Relaxed structures from a DFT study of B on Ge's site at the extrinsic stacking fault on (111) in Ge (Fd-3m)

They can include metastable forms, forms that only their symmetry keeps from distorting, and reference structures, such as a clean host or a free molecule. Many lattices were held, and may come from another functional. Learned potentials proposed many of the starting structures, and made any amorphous part.

A periodic cell with the fault and a point defect at one site (1 B and 167 Ge atoms), relaxed in r2SCAN:
168
Lattice="12.0491 -6.9566 0 0 13.9131 0 0 0 22.9983" pbc="T T T"
Ge 0 0 2.131
Ge 6.03 -3.482 2.433
Ge 10.055 -3.483 2.423
Ge 4.006 -0.01 2.423
Ge 8.033 -0.001 2.43
Ge 1.996 3.475 2.423
Ge 6.02 3.475 2.432
Ge 10.038 3.491 2.423
Ge 8.043 6.947 2.423
Ge 0 6.962 2.433
Ge 4.017 6.956 2.43
Ge 2.011 10.448 2.423
Ge 8.043 -4.644 3.244
Ge 6.021 -1.159 3.246
Ge 10.042 -1.163 3.246
Ge 1.955 -1.129 3.189
Ge 0.001 2.257 3.189
Ge 4.007 2.313 3.243
Ge 8.036 2.321 3.246
Ge 2.008 5.794 3.245
Ge 6.028 5.798 3.246
Ge 10.095 5.828 3.189
Ge 0 9.286 3.243
Ge 4.014 9.278 3.246
Ge 8.035 -4.639 5.701
Ge 6.023 -1.159 5.702
Ge 10.041 -1.162 5.702
Ge 1.987 -1.148 5.66
Ge 0 2.295 5.66
Ge 4.015 2.317 5.701
Ge 8.035 2.319 5.702
Ge 2.009 5.795 5.702
Ge 6.027 5.798 5.702
Ge 10.062 5.809 5.66
Ge 0 9.277 5.701
Ge 4.015 9.276 5.702
Ge 10.046 -5.8 6.525
Ge 3.999 -2.31 6.508
Ge 8.031 -2.321 6.532
Ge 2.004 1.157 6.525
Ge 6.024 1.161 6.532
Ge 10.043 1.158 6.532
Ge 0 4.618 6.508
Ge 4.019 4.636 6.531
Ge 8.05 4.647 6.508
Ge 2.006 8.115 6.531
Ge 6.025 8.118 6.532
Ge 0 11.599 6.525
Ge 10.043 -5.799 9.005
Ge 4.01 -2.315 8.994
Ge 8.032 -2.319 9.011
Ge 2.007 1.158 9.005
Ge 6.026 1.159 9.011
Ge 10.041 1.158 9.011
Ge 0.001 4.629 8.994
Ge 4.018 4.638 9.011
Ge 8.04 4.641 8.994
Ge 2.009 8.115 9.011
Ge 6.024 8.116 9.011
Ge 0 11.596 9.005
Ge 8.035 -4.639 9.838
Ge 2.007 -1.159 9.838
Ge 6.02 -1.162 9.836
Ge 10.045 -1.163 9.836
Ge 0 2.317 9.838
Ge 4.015 2.318 9.837
Ge 8.034 2.323 9.836
Ge 2.005 5.794 9.836
Ge 6.03 5.795 9.836
Ge 10.043 5.797 9.838
Ge 0 9.277 9.837
Ge 4.016 9.28 9.836
Ge 8.036 -4.639 12.292
Ge 2.009 -1.16 12.293
Ge 6.024 -1.163 12.293
Ge 10.046 -1.16 12.293
Ge 0.001 2.319 12.293
Ge 4.015 2.317 12.292
Ge 8.032 2.322 12.293
Ge 2.005 5.797 12.293
Ge 6.027 5.793 12.293
Ge 10.042 5.797 12.293
Ge 0.001 9.278 12.292
Ge 4.019 9.279 12.293
Ge 6.031 -3.481 13.13
Ge 10.042 -3.479 13.125
Ge 0.001 0 13.121
Ge 4.017 0 13.125
Ge 8.034 0 13.117
Ge 2.009 3.478 13.125
Ge 6.02 3.475 13.13
Ge 10.042 3.478 13.125
Ge 0.001 6.962 13.13
Ge 4.017 6.956 13.117
Ge 8.034 6.956 13.125
Ge 2.009 10.435 13.124
Ge 6.038 -3.485 15.615
Ge 10.045 -3.479 15.606
Ge 0.001 0 15.6
Ge 4.016 -0.002 15.605
Ge 8.034 0 15.599
Ge 2.007 3.478 15.605
Ge 6.014 3.471 15.615
Ge 10.041 3.481 15.605
Ge 0.001 6.971 15.614
Ge 4.017 6.957 15.599
Ge 8.035 6.954 15.605
Ge 2.01 10.438 15.605
Ge 2.008 -1.158 16.435
Ge 6.027 -1.162 16.432
Ge 10.043 -1.157 16.432
Ge 0.001 2.317 16.434
Ge 8.031 2.318 16.432
Ge 2.008 5.8 16.432
Ge 6.024 5.795 16.432
Ge 10.043 5.798 16.434
Ge 4.02 9.275 16.432
Ge 8.049 -4.647 16.455
Ge 4.002 2.31 16.455
Ge 0.001 9.293 16.455
Ge 8.066 -4.656 18.925
Ge 1.997 -1.152 18.892
Ge 6.025 -1.164 18.89
Ge 10.046 -1.158 18.89
Ge 0.001 2.305 18.891
Ge 3.986 2.301 18.924
Ge 8.03 2.321 18.89
Ge 2.005 5.8 18.89
Ge 6.026 5.793 18.89
Ge 10.054 5.804 18.891
Ge 0.001 9.312 18.924
Ge 4.021 9.278 18.89
Ge 4.009 -2.314 19.71
Ge 8.038 -2.324 19.71
Ge 6.019 1.158 19.709
Ge 10.044 1.166 19.709
Ge 0.001 4.629 19.71
Ge 4.013 4.633 19.709
Ge 8.041 4.642 19.71
Ge 2.007 8.123 19.709
Ge 6.032 8.115 19.709
Ge 10.076 -5.817 19.782
Ge 1.975 1.14 19.782
Ge 0.001 11.634 19.783
Ge 4.013 -2.316 22.17
Ge 8.065 -2.347 22.166
Ge 5.985 1.146 22.166
Ge 10.05 1.2 22.166
Ge 0.001 4.633 22.17
Ge 3.986 4.61 22.166
Ge 8.037 4.64 22.17
Ge 6.066 8.103 22.166
Ge 2 8.158 22.166
Ge 10.288 -5.94 22.259
Ge 1.763 1.018 22.259
Ge 0 11.879 22.259
Ge 10.074 -3.556 22.966
Ge 6.03 -3.481 22.973
B 0.001 0.001 22.979
Ge 3.934 0.011 22.967
Ge 8.033 -0.001 22.971
Ge 1.977 3.402 22.967
Ge 6.021 3.475 22.972
Ge 10.092 3.544 22.967
Ge 0.001 6.962 22.972
Ge 4.017 6.957 22.971
Ge 8.117 6.967 22.967
Ge 1.958 10.502 22.967
